Relaxed point defects in Mo3Si4 (I4/mmm)

Each is one defect in a periodic cell, named by the atoms that it adds and removes. Nearby atoms may have rearranged, and its site needn't be the most stable one. Unless it was free, the lattice is the bulk crystal's, which may come from another functional.

Mg in place of one Mo atom (MgMo26Si36), relaxed in r2SCAN:
63
Lattice="9.5514 0 0 -4.7757 -4.7757 9.4487 0 -19.1028 18.8973" pbc="T T T"
Mo 0 -3.195 5.545
Mo 3.201 -3.201 5.556
Mo 6.35 -3.201 5.556
Si -1.59 -4.776 6.801
Si 1.59 -4.776 6.801
Si 4.776 -4.776 6.814
Si 0 -6.368 8.14
Si 3.188 -6.363 8.16
Si 6.363 -6.363 8.16
Mo 1.588 -7.963 9.436
Mo 7.963 -7.963 9.436
Mo 4.776 -7.962 9.454
Si 0 -9.551 10.745
Si 3.185 -9.551 10.75
Si 6.366 -9.551 10.75
Si -3.182 -6.369 10.757
Si 0 -6.366 10.75
Si 3.182 -6.369 10.757
Si 1.604 -11.156 12.114
Si 7.947 -11.156 12.114
Si 4.776 -11.149 12.118
Si 4.776 -7.953 12.118
Si -1.604 -7.947 12.114
Si 1.604 -7.947 12.114
Mo 0 -12.725 13.343
Mo 3.153 -12.704 13.333
Mo 6.399 -12.704 13.333
Mo -3.173 -9.551 13.343
Mo 0 -9.551 13.349
Mo 3.173 -9.551 13.343
Mg 4.776 -14.327 14.889
Mo 1.581 -14.327 14.993
Mo 7.971 -14.327 14.993
Mo -1.574 -11.126 15.004
Mo 1.574 -11.126 15.004
Mo 4.776 -11.132 14.993
Si 3.144 -15.958 16.235
Si 6.407 -15.958 16.235
Si 0 -15.917 16.25
Si -3.144 -12.696 16.235
Si 0 -12.737 16.25
Si 3.144 -12.696 16.235
Si 1.588 -17.515 17.608
Si 4.776 -17.51 17.589
Si 7.964 -17.515 17.608
Si -1.593 -14.327 17.589
Si 1.593 -14.327 17.589
Si 4.776 -14.327 17.611
Mo 0 -19.103 18.911
Mo 3.186 -19.103 18.902
Mo 6.366 -19.103 18.902
Mo 0 -15.917 18.902
Mo 3.187 -15.916 18.884
Mo 6.364 -15.916 18.884
Si -1.593 -17.509 20.205
Si 1.593 -17.509 20.205
Si 4.776 -17.512 20.199
Si 0 -19.103 21.577
Si 3.178 -19.103 21.566
Si 6.374 -19.103 21.566
Mo -1.623 -20.726 22.781
Mo 1.623 -20.726 22.781
Mo 4.776 -20.705 22.792

Mg in place of one Si atom (MgMo27Si35), relaxed in r2SCAN:
63
Lattice="9.5514 0 0 -4.7757 -4.7757 9.4487 0 -19.1028 18.8973" pbc="T T T"
Mo 0.004 -3.188 5.543
Mo 3.191 -3.185 5.546
Mo 6.368 -3.185 5.545
Si -1.579 -4.773 6.802
Si 1.587 -4.773 6.802
Si 4.78 -4.773 6.79
Si 3.191 -6.362 8.147
Si 6.368 -6.362 8.147
Si 0.004 -6.413 8.158
Mo 4.78 -7.962 9.448
Mo -1.634 -7.911 9.502
Mo 1.642 -7.911 9.502
Si 0.004 -9.549 10.724
Si 3.191 -9.549 10.762
Si 6.368 -9.549 10.762
Si -3.178 -6.368 10.753
Si 0.004 -6.362 10.762
Si 3.185 -6.368 10.753
Si 1.594 -11.139 12.107
Si 4.78 -11.141 12.109
Si 7.965 -11.139 12.107
Si -1.586 -7.959 12.107
Si 1.594 -7.959 12.107
Si 4.78 -7.958 12.109
Mo 3.186 -12.731 13.349
Mo 6.374 -12.731 13.349
Mo 0.004 -9.549 13.337
Mo 0.004 -12.736 13.363
Mo -3.183 -9.549 13.363
Mo 3.191 -9.549 13.363
Mo 4.78 -14.325 14.878
Mo 1.589 -14.325 14.991
Mo 7.97 -14.325 14.991
Mo -1.584 -11.137 14.994
Mo 1.592 -11.138 14.994
Mo 4.78 -11.134 14.991
Si 3.181 -15.924 16.213
Si 6.378 -15.924 16.213
Si -3.173 -12.726 16.213
Si 3.181 -12.726 16.213
Si 0.004 -15.908 16.251
Si 0.004 -12.742 16.251
Si 1.592 -17.512 17.596
Si 4.78 -17.461 17.607
Si 7.967 -17.512 17.596
Si -1.636 -14.325 17.607
Si 1.644 -14.325 17.607
Mg 4.78 -14.325 17.563
Mo 0.004 -19.1 18.902
Mo 3.192 -19.101 18.897
Mo 6.367 -19.101 18.897
Mo 0.004 -15.912 18.897
Mo -3.134 -15.963 18.951
Mo 3.142 -15.963 18.951
Si -1.59 -17.506 20.202
Si 1.598 -17.506 20.202
Si 4.78 -17.512 20.211
Si 0.004 -19.101 21.544
Si 3.188 -19.101 21.557
Si 6.371 -19.101 21.557
Mo -1.59 -20.695 22.798
Mo 1.598 -20.695 22.798
Mo 4.78 -20.69 22.811
